Relaxed structures from a DFT study of W(NtBu)2(NMe2)2 adsorbed on 4H-SiC(0001), with one OH on each top Si atom

They can include metastable forms and reference structures, such as a clean host or a free molecule. Learned potentials proposed many of the starting structures, and made any amorphous part.

A slab (C100H74N4O22Si88W), relaxed in r2SCAN+rVV10 with the first 66 atoms held:
289
Lattice="14.0911 0 0 -4.026 12.7843 0 0 0 35" pbc="T T F"
H 0 0 5
H 3.02 0.581 5
H 6.039 1.162 5
H 9.059 1.743 5
H 12.078 2.324 5
H 1.007 2.905 5
H 4.026 3.486 5
H 7.046 4.067 5
H 10.065 4.649 5
H -1.006 5.23 5
H 2.013 5.811 5
H 5.033 6.392 5
H 8.052 6.973 5
H 11.072 7.554 5
H 0 8.135 5
H 3.02 8.716 5
H 6.039 9.297 5
H 9.059 9.879 5
H -2.013 10.46 5
H 1.007 11.041 5
H 4.026 11.622 5
H 7.046 12.203 5
C 0 0 6.098
C 3.019 0.581 6.098
C 6.039 1.162 6.098
C 9.059 1.743 6.098
C 12.078 2.324 6.098
C 1.006 2.906 6.098
C 4.026 3.487 6.098
C 7.045 4.068 6.098
C 10.065 4.649 6.098
C -1.006 5.23 6.098
C 2.013 5.811 6.098
C 5.032 6.392 6.098
C 8.052 6.973 6.098
C 11.072 7.554 6.098
C 0 8.136 6.098
C 3.019 8.717 6.098
C 6.039 9.298 6.098
C 9.059 9.879 6.098
C -2.013 10.46 6.098
C 1.006 11.041 6.098
C 4.026 11.622 6.098
C 7.045 12.203 6.098
Si 9.394 0 6.729
Si 12.414 0.581 6.729
Si 1.342 1.162 6.729
Si 4.362 1.743 6.729
Si 7.381 2.324 6.729
Si 10.4 2.906 6.729
Si -0.671 3.487 6.729
Si 2.349 4.068 6.729
Si 5.368 4.649 6.729
Si 8.387 5.23 6.729
Si 11.407 5.811 6.729
Si 0.336 6.392 6.729
Si 3.355 6.973 6.729
Si 6.375 7.554 6.729
Si 9.394 8.136 6.729
Si -1.677 8.717 6.729
Si 1.342 9.298 6.729
Si 4.362 9.879 6.729
Si 7.381 10.46 6.729
Si 10.4 11.041 6.729
Si -0.671 11.622 6.729
Si 2.349 12.203 6.729
C 9.395 -0.001 8.617
C 12.413 0.582 8.616
C 1.343 1.161 8.617
C 4.361 1.744 8.617
C 7.382 2.323 8.617
C 10.4 2.906 8.617
C -0.67 3.486 8.617
C 2.348 4.069 8.617
C 5.369 4.648 8.617
C 8.386 5.231 8.617
C 11.407 5.81 8.617
C 0.335 6.393 8.617
C 3.356 6.973 8.617
C 6.374 7.555 8.617
C 9.395 8.135 8.617
C -1.678 8.717 8.617
C 1.343 9.297 8.617
C 4.361 9.88 8.617
C 7.382 10.459 8.617
C 10.4 11.042 8.617
C -0.67 11.621 8.617
C 2.348 12.204 8.617
Si -0.002 0.001 9.245
Si 3.02 0.58 9.245
Si 6.038 1.163 9.246
Si 9.059 1.742 9.246
Si 12.077 2.325 9.245
Si 1.007 2.904 9.245
Si 4.025 3.487 9.246
Si 7.046 4.066 9.245
Si 10.063 4.65 9.245
Si -1.006 5.229 9.245
Si 2.012 5.812 9.246
Si 5.033 6.391 9.246
Si 8.051 6.974 9.245
Si 11.072 7.553 9.245
Si -0.001 8.136 9.245
Si 3.02 8.715 9.245
Si 6.038 9.299 9.245
Si 9.059 9.877 9.246
Si -2.014 10.46 9.245
Si 1.007 11.04 9.245
Si 4.025 11.623 9.246
Si 7.046 12.202 9.246
C 14.088 0.003 11.128
C 3.023 0.577 11.128
C 6.037 1.165 11.129
C 9.062 1.74 11.129
C 12.076 2.326 11.128
C 1.01 2.902 11.129
C 4.024 3.489 11.129
C 7.049 4.064 11.129
C 10.062 4.651 11.128
C -1.004 5.226 11.128
C 2.011 5.814 11.129
C 5.036 6.388 11.129
C 8.05 6.976 11.129
C 11.074 7.551 11.128
C -0.002 8.138 11.129
C 3.022 8.713 11.129
C 6.037 9.3 11.128
C 9.062 9.875 11.129
C -2.015 10.462 11.128
C 1.01 11.037 11.129
C 4.024 11.624 11.129
C 7.048 12.199 11.129
Si 7.713 0.585 11.764
Si 10.74 1.157 11.764
Si -0.339 1.747 11.765
Si 2.688 2.319 11.763
Si 5.699 2.909 11.765
Si 8.727 3.481 11.764
Si 11.738 4.07 11.762
Si 0.675 4.644 11.763
Si 3.687 5.233 11.765
Si 6.715 5.805 11.763
Si 9.726 6.396 11.764
Si -1.338 6.968 11.762
Si 1.674 7.558 11.765
Si 4.701 8.131 11.763
Si 7.713 8.72 11.764
Si 10.74 9.292 11.764
Si -0.339 9.883 11.764
Si 2.688 10.455 11.764
Si 5.7 11.045 11.764
Si 8.727 11.617 11.764
Si -2.354 12.206 11.761
Si 0.675 12.779 11.764
C -2.365 12.209 13.65
C 7.703 0.589 13.655
C 10.743 1.145 13.656
C -0.349 1.751 13.658
C 2.691 2.308 13.654
C 5.689 2.914 13.658
C 8.729 3.47 13.656
C 11.727 4.073 13.651
C 0.677 4.633 13.654
C 3.676 5.237 13.658
C 6.718 5.794 13.653
C 9.716 6.399 13.657
C -1.336 6.957 13.653
C 1.663 7.562 13.657
C 4.703 8.12 13.654
C 7.702 8.724 13.656
C 10.742 9.28 13.656
C -0.35 9.886 13.656
C 2.69 10.444 13.656
C 5.689 11.048 13.656
C 8.729 11.606 13.656
C 0.678 12.768 13.655
Si 14.071 0.005 14.266
Si 3.021 0.556 14.257
Si 6.019 1.167 14.265
Si 9.063 1.72 14.265
Si 12.057 2.329 14.266
Si 1.011 2.885 14.264
Si 4.004 3.491 14.268
Si 7.049 4.045 14.266
Si 10.045 4.653 14.265
Si -1.006 5.206 14.256
Si 1.991 5.817 14.267
Si 5.038 6.37 14.258
Si 8.031 6.979 14.264
Si 11.076 7.531 14.265
Si -0.022 8.141 14.264
Si 3.023 8.694 14.265
Si 6.018 9.303 14.264
Si 9.062 9.856 14.265
Si -2.035 10.466 14.264
Si 1.009 11.019 14.266
Si 4.005 11.628 14.265
Si 7.049 12.18 14.265
O 2.968 0.413 15.901
O 5.898 1.151 15.912
O 9.035 1.597 15.914
O 11.928 2.311 15.914
O 0.987 2.773 15.913
O 3.866 3.47 15.917
O 7.022 3.925 15.916
O 9.919 4.644 15.914
O -1.059 5.076 15.9
O 1.868 5.798 15.916
O 5.021 6.253 15.907
O 7.902 6.969 15.914
O 11.052 7.41 15.915
O -0.151 8.127 15.913
O 2.997 8.572 15.915
O 5.89 9.293 15.914
O 9.033 9.729 15.914
O -2.16 10.461 15.913
O 0.982 10.898 15.916
O 3.879 11.617 15.914
O 7.02 12.056 15.914
O 9.918 12.767 15.914
H 3.789 0.666 16.35
H 0.241 0.76 16.345
H 9.881 1.84 16.323
H 6.262 1.947 16.331
H 1.821 3.054 16.323
H 12.308 3.095 16.34
H 7.868 4.17 16.324
H -0.239 5.343 16.341
H 10.296 5.439 16.322
H 5.869 6.508 16.307
H 2.237 6.589 16.338
H -2.193 7.658 16.321
H 8.266 7.77 16.323
H 3.837 8.833 16.324
H 0.215 8.922 16.33
H 9.874 9.983 16.325
H 6.255 10.094 16.323
H 1.826 11.151 16.324
H -1.806 11.273 16.311
H 7.861 12.308 16.326
H 4.241 12.418 16.324
H 4.209 4.267 16.35
H 4.155 1.764 18.033
H 3.877 6.794 18.029
H -0.137 3.637 18.084
H 0.266 6.236 18.105
H 1.586 1.549 18.206
H 5.479 5.002 18.213
H 4.259 0.025 18.428
H -1.457 6.384 18.511
H 12.271 3.895 18.598
H -2.292 12.63 18.677
C 4.223 1.036 18.845
C -0.791 3.771 18.947
C -0.453 6.266 18.926
C 1.722 0.873 19.052
C 3.625 6.699 19.093
H 2.574 6.952 19.233
C 5.254 4.938 19.287
H 5.156 1.218 19.382
H -0.22 7.141 19.538
H -0.735 2.869 19.558
H 5.416 3.91 19.609
N 3.887 5.348 19.558
H 4.233 7.433 19.642
H 0.872 0.99 19.727
C 3.024 1.201 19.788
C -0.355 4.988 19.769
H 5.973 5.583 19.811
N 3.012 2.56 20.245
N 1.008 4.845 20.193
W 2.625 4.251 20.589
H 11.799 5.251 20.719
H -0.818 12.014 20.68
C 3.184 0.275 20.999
C -1.247 5.12 21.01
H 4.113 0.498 21.526
H -1.164 4.226 21.63
H -0.942 5.982 21.606
H 2.352 0.411 21.691
N 2.864 4.49 22.522
H 1.585 6.151 22.634
H 4.125 2.838 22.792
C 2.219 5.547 23.28
C 3.684 3.647 23.371
H 4.493 4.225 23.838
H 2.962 6.204 23.751
H 1.596 5.125 24.082
H 3.082 3.21 24.181

A slab (C100H74N4O22Si88W), relaxed in r2SCAN+rVV10 with the first 66 atoms held:
289
Lattice="14.0911 0 0 -4.026 12.7843 0 0 0 35" pbc="T T F"
H 0 0 5
H 3.02 0.581 5
H 6.039 1.162 5
H 9.059 1.743 5
H 12.078 2.324 5
H 1.007 2.905 5
H 4.026 3.486 5
H 7.046 4.067 5
H 10.065 4.649 5
H -1.006 5.23 5
H 2.013 5.811 5
H 5.033 6.392 5
H 8.052 6.973 5
H 11.072 7.554 5
H 0 8.135 5
H 3.02 8.716 5
H 6.039 9.297 5
H 9.059 9.879 5
H -2.013 10.46 5
H 1.007 11.041 5
H 4.026 11.622 5
H 7.046 12.203 5
C 0 0 6.098
C 3.019 0.581 6.098
C 6.039 1.162 6.098
C 9.059 1.743 6.098
C 12.078 2.324 6.098
C 1.006 2.906 6.098
C 4.026 3.487 6.098
C 7.045 4.068 6.098
C 10.065 4.649 6.098
C -1.006 5.23 6.098
C 2.013 5.811 6.098
C 5.032 6.392 6.098
C 8.052 6.973 6.098
C 11.072 7.554 6.098
C 0 8.136 6.098
C 3.019 8.717 6.098
C 6.039 9.298 6.098
C 9.059 9.879 6.098
C -2.013 10.46 6.098
C 1.006 11.041 6.098
C 4.026 11.622 6.098
C 7.045 12.203 6.098
Si 9.394 0 6.729
Si 12.414 0.581 6.729
Si 1.342 1.162 6.729
Si 4.362 1.743 6.729
Si 7.381 2.324 6.729
Si 10.4 2.906 6.729
Si -0.671 3.487 6.729
Si 2.349 4.068 6.729
Si 5.368 4.649 6.729
Si 8.387 5.23 6.729
Si 11.407 5.811 6.729
Si 0.336 6.392 6.729
Si 3.355 6.973 6.729
Si 6.375 7.554 6.729
Si 9.394 8.136 6.729
Si -1.677 8.717 6.729
Si 1.342 9.298 6.729
Si 4.362 9.879 6.729
Si 7.381 10.46 6.729
Si 10.4 11.041 6.729
Si -0.671 11.622 6.729
Si 2.349 12.203 6.729
C 12.413 0.582 8.616
C 1.343 1.161 8.617
C 4.361 1.744 8.617
C 7.381 2.323 8.617
C 10.4 2.906 8.617
C -0.67 3.486 8.616
C 2.348 4.069 8.616
C 5.369 4.649 8.617
C 8.387 5.231 8.616
C 11.408 5.81 8.616
C 0.335 6.393 8.616
C 3.356 6.973 8.618
C 6.374 7.555 8.617
C 9.395 8.135 8.616
C -1.678 8.717 8.616
C 1.343 9.297 8.618
C 4.361 9.88 8.617
C 7.381 10.459 8.617
C 10.4 11.042 8.617
C -0.67 11.621 8.617
C 2.348 12.204 8.617
C 5.368 12.783 8.617
Si -0.001 0.001 9.245
Si 3.021 0.579 9.246
Si 6.038 1.162 9.247
Si 9.059 1.742 9.245
Si 12.077 2.325 9.245
Si 1.007 2.904 9.244
Si 4.025 3.488 9.245
Si 7.046 4.066 9.244
Si 10.064 4.65 9.245
Si -1.006 5.229 9.245
Si 2.012 5.812 9.245
Si 5.033 6.392 9.246
Si 8.051 6.974 9.244
Si 11.072 7.553 9.244
Si -0.001 8.137 9.245
Si 3.02 8.716 9.248
Si 6.037 9.298 9.246
Si 9.059 9.877 9.245
Si -2.014 10.46 9.246
Si 1.008 11.04 9.248
Si 4.024 11.622 9.248
Si 7.046 12.202 9.245
C -0.002 0.003 11.128
C 3.024 0.577 11.13
C 6.037 1.164 11.13
C 9.062 1.739 11.129
C 12.076 2.327 11.128
C 1.01 2.901 11.127
C 4.024 3.49 11.127
C 7.049 4.064 11.127
C 10.063 4.651 11.127
C -1.004 5.226 11.127
C 2.011 5.813 11.127
C 5.035 6.391 11.131
C 8.05 6.976 11.127
C 11.075 7.55 11.127
C -0.003 8.138 11.128
C 3.022 8.715 11.133
C 6.036 9.299 11.129
C 9.062 9.875 11.127
C -2.014 10.462 11.129
C 1.01 11.038 11.132
C 4.023 11.624 11.132
C 7.05 12.2 11.127
Si 7.714 0.584 11.766
Si 10.741 1.156 11.763
Si -0.339 1.747 11.762
Si 2.688 2.32 11.762
Si 5.7 2.91 11.761
Si 8.727 3.481 11.762
Si 11.739 4.071 11.762
Si 0.675 4.643 11.761
Si 3.687 5.234 11.763
Si 6.715 5.806 11.761
Si 9.726 6.396 11.762
Si -1.338 6.968 11.763
Si 1.673 7.557 11.763
Si 4.7 8.132 11.771
Si 7.713 8.72 11.763
Si 10.74 9.292 11.762
Si -0.338 9.882 11.767
Si 2.686 10.456 11.773
Si 5.701 11.044 11.763
Si 8.728 11.616 11.763
Si -2.352 12.207 11.762
Si 0.676 12.777 11.769
C 1.662 7.56 13.65
C 7.704 0.588 13.658
C 10.743 1.146 13.655
C -0.35 1.751 13.655
C 2.69 2.31 13.652
C 5.689 2.915 13.652
C 8.73 3.47 13.654
C 11.728 4.075 13.654
C 0.677 4.632 13.651
C 3.676 5.238 13.655
C 6.718 5.795 13.651
C 9.715 6.399 13.654
C -1.336 6.956 13.654
C 4.7 8.122 13.669
C 7.704 8.723 13.652
C 10.743 9.28 13.653
C -0.347 9.887 13.657
C 2.688 10.448 13.67
C 5.694 11.047 13.65
C 8.731 11.605 13.655
C -2.363 12.21 13.652
C 0.678 12.769 13.664
Si 14.071 0.005 14.263
Si 3.02 0.56 14.26
Si 6.02 1.17 14.26
Si 9.063 1.721 14.265
Si 12.057 2.33 14.263
Si 1.01 2.884 14.261
Si 4.005 3.493 14.261
Si 7.05 4.046 14.259
Si 10.044 4.655 14.262
Si -1.003 5.207 14.262
Si 1.99 5.817 14.259
Si 5.038 6.37 14.261
Si 8.031 6.98 14.26
Si 11.075 7.53 14.263
Si -0.021 8.141 14.265
Si 3.014 8.698 14.272
Si 6.022 9.305 14.272
Si 9.063 9.854 14.263
Si -2.033 10.464 14.259
Si 1.008 11.021 14.294
Si 4.012 11.626 14.267
Si 7.05 12.18 14.262
O 13.94 -0.001 15.912
O 2.968 0.451 15.91
O 5.902 1.189 15.911
O 9.046 1.606 15.916
O 11.931 2.325 15.913
O 0.982 2.768 15.912
O 3.882 3.483 15.912
O 7.026 3.919 15.911
O 9.917 4.648 15.912
O -1.027 5.078 15.912
O 1.866 5.808 15.909
O 5.041 6.226 15.91
O 7.904 6.971 15.911
O 11.048 7.401 15.913
O -0.165 8.109 15.912
O 2.88 8.543 15.905
O 5.936 9.312 15.918
O 9.04 9.731 15.913
O -2.182 10.459 15.906
O 0.888 10.885 15.925
O 3.931 11.606 15.911
O 7.029 12.064 15.913
H 3.804 0.707 16.328
H 0.217 0.798 16.32
H 9.898 1.849 16.313
H 6.243 2.017 16.287
H 1.83 3.008 16.318
H 12.292 3.129 16.317
H 7.879 4.148 16.313
H 4.245 4.288 16.315
H -0.173 5.303 16.315
H 10.275 5.454 16.316
H 5.902 6.459 16.294
H 2.189 6.636 16.302
H -2.191 7.628 16.319
H 8.251 7.783 16.314
H 9.889 9.973 16.316
H 6.287 10.133 16.301
H -1.782 11.24 16.32
H 7.88 12.305 16.312
H 4.312 12.399 16.318
H 0.247 8.864 16.365
H 3.505 8.991 16.494
H 1.568 11.207 16.552
H 3.969 6.919 17.836
H 7.17 0.519 18.007
H -1.732 9.252 18.014
H 4.8 0.538 18.079
H -0.514 6.985 18.096
H 2.282 7.092 18.377
H 5.58 8.682 18.417
H -0.132 11.814 18.355
C 3.321 7.28 18.64
N 1.954 11.656 18.555
H 4.038 11.954 18.707
C 0.714 12.414 18.689
C 3.107 12.523 18.776
N 3.526 8.708 18.864
C -1.83 9.196 19.099
C -0.643 6.987 19.18
C 4.91 8.982 19.231
H 11.316 8.702 19.34
N 0.572 9.067 19.3
H -1.583 6.485 19.421
H 5.063 10.047 19.415
W 2.108 9.908 19.513
H -1.862 10.215 19.492
H 0.176 6.422 19.63
H 3.554 6.709 19.55
C -0.654 8.427 19.71
H 0.535 12.728 19.728
H 7.097 0.219 19.764
H 5.195 8.436 20.14
C -0.763 8.422 21.235
N 2.481 10.311 21.186
H -1.694 7.945 21.55
H -0.745 9.443 21.618
H 0.075 7.876 21.671
H 3.996 12.204 22.291
H 4.818 10.642 22.416
C 2.661 10.522 22.593
H 1.485 12.341 22.607
C 3.997 11.243 22.809
H 3.481 8.542 22.907
H 0.559 10.879 22.983
C 1.514 11.384 23.131
H 1.733 8.651 23.17
C 2.683 9.168 23.311
H 4.172 11.421 23.873
H 1.645 11.575 24.199
H 2.852 9.303 24.382

A slab (C100H74N4O22Si88W), relaxed in r2SCAN+rVV10 with the first 66 atoms held:
289
Lattice="14.0911 0 0 -4.026 12.7843 0 0 0 35" pbc="T T F"
H 0 0 5
H 3.02 0.581 5
H 6.039 1.162 5
H 9.059 1.743 5
H 12.078 2.324 5
H 1.007 2.905 5
H 4.026 3.486 5
H 7.046 4.067 5
H 10.065 4.649 5
H -1.006 5.23 5
H 2.013 5.811 5
H 5.033 6.392 5
H 8.052 6.973 5
H 11.072 7.554 5
H 0 8.135 5
H 3.02 8.716 5
H 6.039 9.297 5
H 9.059 9.879 5
H -2.013 10.46 5
H 1.007 11.041 5
H 4.026 11.622 5
H 7.046 12.203 5
C 0 0 6.098
C 3.019 0.581 6.098
C 6.039 1.162 6.098
C 9.059 1.743 6.098
C 12.078 2.324 6.098
C 1.006 2.906 6.098
C 4.026 3.487 6.098
C 7.045 4.068 6.098
C 10.065 4.649 6.098
C -1.006 5.23 6.098
C 2.013 5.811 6.098
C 5.032 6.392 6.098
C 8.052 6.973 6.098
C 11.072 7.554 6.098
C 0 8.136 6.098
C 3.019 8.717 6.098
C 6.039 9.298 6.098
C 9.059 9.879 6.098
C -2.013 10.46 6.098
C 1.006 11.041 6.098
C 4.026 11.622 6.098
C 7.045 12.203 6.098
Si 9.394 0 6.729
Si 12.414 0.581 6.729
Si 1.342 1.162 6.729
Si 4.362 1.743 6.729
Si 7.381 2.324 6.729
Si 10.4 2.906 6.729
Si -0.671 3.487 6.729
Si 2.349 4.068 6.729
Si 5.368 4.649 6.729
Si 8.387 5.23 6.729
Si 11.407 5.811 6.729
Si 0.336 6.392 6.729
Si 3.355 6.973 6.729
Si 6.375 7.554 6.729
Si 9.394 8.136 6.729
Si -1.677 8.717 6.729
Si 1.342 9.298 6.729
Si 4.362 9.879 6.729
Si 7.381 10.46 6.729
Si 10.4 11.041 6.729
Si -0.671 11.622 6.729
Si 2.349 12.203 6.729
C 9.395 -0.001 8.617
C 12.413 0.582 8.617
C 1.343 1.161 8.617
C 4.361 1.744 8.617
C 7.382 2.324 8.617
C 10.4 2.906 8.617
C -0.671 3.486 8.617
C 2.348 4.068 8.617
C 5.369 4.648 8.617
C 8.387 5.231 8.617
C 11.408 5.811 8.617
C 0.335 6.393 8.617
C 3.356 6.973 8.617
C 6.374 7.555 8.617
C 9.395 8.135 8.617
C -1.678 8.717 8.617
C 1.343 9.297 8.617
C 4.361 9.88 8.617
C 7.382 10.459 8.617
C 10.4 11.042 8.617
C -0.67 11.621 8.617
C 2.348 12.204 8.617
Si -0.001 0.001 9.246
Si 3.02 0.58 9.245
Si 6.038 1.163 9.245
Si 9.059 1.742 9.245
Si 12.077 2.325 9.245
Si 1.007 2.904 9.245
Si 4.025 3.487 9.245
Si 7.046 4.066 9.245
Si 10.063 4.65 9.245
Si -1.006 5.229 9.246
Si 2.012 5.812 9.245
Si 5.033 6.391 9.245
Si 8.051 6.974 9.245
Si 11.072 7.553 9.246
Si -0.001 8.136 9.245
Si 3.02 8.715 9.245
Si 6.038 9.299 9.245
Si 9.059 9.877 9.246
Si -2.014 10.461 9.246
Si 1.007 11.04 9.246
Si 4.025 11.623 9.245
Si 7.046 12.202 9.246
C -0.002 0.003 11.129
C 3.022 0.577 11.128
C 6.037 1.165 11.128
C 9.062 1.74 11.129
C 12.076 2.327 11.128
C 1.009 2.902 11.128
C 4.024 3.489 11.128
C 7.049 4.064 11.128
C 10.062 4.652 11.128
C -1.003 5.226 11.129
C 2.011 5.814 11.127
C 5.036 6.388 11.128
C 8.05 6.976 11.128
C 11.075 7.551 11.129
C -0.002 8.138 11.129
C 3.023 8.713 11.127
C 6.037 9.3 11.129
C 9.062 9.875 11.13
C -2.015 10.462 11.13
C 1.01 11.038 11.129
C 4.024 11.625 11.129
C 7.049 12.199 11.129
Si 7.713 0.585 11.763
Si 10.74 1.157 11.764
Si -0.339 1.747 11.764
Si 2.688 2.319 11.764
Si 5.7 2.91 11.764
Si 8.727 3.482 11.764
Si 11.738 4.071 11.762
Si 0.676 4.644 11.764
Si 3.686 5.233 11.762
Si 6.715 5.806 11.762
Si 9.726 6.396 11.764
Si -1.338 6.968 11.765
Si 1.674 7.558 11.762
Si 4.701 8.131 11.763
Si 7.713 8.72 11.765
Si 10.74 9.292 11.766
Si -0.339 9.883 11.764
Si 2.689 10.455 11.763
Si 5.7 11.045 11.764
Si 8.727 11.617 11.765
Si -2.352 12.207 11.765
Si 0.675 12.78 11.763
C 7.702 0.589 13.655
C 10.742 1.145 13.655
C -0.35 1.751 13.656
C 2.69 2.308 13.654
C 5.689 2.914 13.656
C 8.729 3.47 13.656
C 11.727 4.074 13.651
C 0.679 4.633 13.655
C 3.676 5.237 13.653
C 6.718 5.795 13.652
C 9.716 6.4 13.655
C -1.335 6.957 13.658
C 1.664 7.563 13.652
C 4.703 8.12 13.653
C 7.702 8.724 13.657
C 10.743 9.281 13.658
C -0.349 9.886 13.657
C 2.691 10.444 13.655
C 5.69 11.048 13.656
C 8.73 11.606 13.657
C -2.363 12.21 13.657
C 0.677 12.77 13.653
Si 14.07 0.006 14.266
Si 3.023 0.559 14.265
Si 6.018 1.169 14.264
Si 9.062 1.721 14.264
Si 12.056 2.33 14.264
Si 1.01 2.883 14.266
Si 4.003 3.492 14.264
Si 7.049 4.046 14.265
Si 10.044 4.655 14.264
Si -1.003 5.204 14.261
Si 1.993 5.819 14.264
Si 5.037 6.369 14.257
Si 8.031 6.979 14.265
Si 11.075 7.531 14.268
Si -0.018 8.141 14.264
Si 3.023 8.693 14.263
Si 6.017 9.303 14.266
Si 9.062 9.856 14.267
Si -2.033 10.465 14.268
Si 1.01 11.021 14.26
Si 4.006 11.629 14.263
Si 7.05 12.18 14.265
O 2.993 0.435 15.913
O 5.893 1.156 15.914
O 9.035 1.597 15.914
O 11.928 2.325 15.913
O 0.978 2.76 15.914
O 3.869 3.469 15.911
O 7.022 3.925 15.915
O 9.919 4.648 15.914
O -1.048 5.06 15.906
O 1.87 5.815 15.913
O 5.007 6.243 15.9
O 7.904 6.965 15.914
O 11.037 7.403 15.916
O -0.139 8.121 15.912
O 2.985 8.565 15.912
O 5.886 9.291 15.915
O 9.033 9.734 15.916
O -2.159 10.454 15.916
O 0.985 10.91 15.91
O 3.881 11.623 15.913
O 7.021 12.058 15.914
O 9.916 12.782 15.915
H 3.83 0.695 16.327
H 0.215 0.798 16.324
H 9.88 1.842 16.322
H 6.259 1.955 16.324
H 1.817 3.011 16.332
H 12.289 3.133 16.313
H 7.868 4.17 16.321
H 4.235 4.255 16.346
H -0.217 5.299 16.345
H 10.275 5.456 16.317
H 5.845 6.482 16.326
H 2.205 6.63 16.323
H -2.22 7.649 16.345
H 8.263 7.765 16.329
H 3.822 8.808 16.337
H 0.256 8.896 16.341
H 9.876 9.979 16.327
H 6.253 10.088 16.329
H 1.819 11.193 16.317
H -1.792 11.253 16.327
H 7.866 12.302 16.324
H 4.248 12.424 16.32
H 3.652 5.47 18.039
H -0.811 6.917 18.05
H 2.903 10.294 18.056
H 0.981 5.05 18.206
H 5.223 7.529 18.183
H 0.492 10.198 18.294
H 5.025 4.437 18.506
H 12.028 5.733 18.471
H -0.318 3.904 18.606
H 6.549 6.443 18.651
C 4.195 5.042 18.884
C -1.338 6.441 18.879
C 0.394 4.623 19.022
C 5.714 7.042 19.026
C 2.992 10.136 19.14
H 3.936 9.63 19.335
H 3.513 4.395 19.438
H -1.874 7.212 19.437
C 0.604 9.986 19.367
N 1.88 9.349 19.638
H 3.023 11.126 19.616
H 1.079 4.092 19.684
H 6.114 7.817 19.683
H -0.219 9.346 19.682
C -0.333 5.728 19.794
C 4.714 6.162 19.789
H 0.52 10.945 19.898
N 3.629 6.996 20.219
N 0.605 6.704 20.27
W 2.045 7.664 20.632
H 12.298 4.377 20.665
H 6.233 4.925 20.729
C -1.066 5.123 20.997
C 5.393 5.558 21.024
H -1.597 5.9 21.549
H 4.679 4.954 21.587
H -0.355 4.644 21.671
H 5.766 6.348 21.678
N 2.037 7.96 22.573
H 4.101 8.326 22.674
H -0.006 7.581 22.852
C 3.23 8.297 23.327
C 0.869 7.874 23.428
H 3.127 9.277 23.811
H 0.662 8.838 23.912
H 3.413 7.555 24.117
H 1.026 7.134 24.226
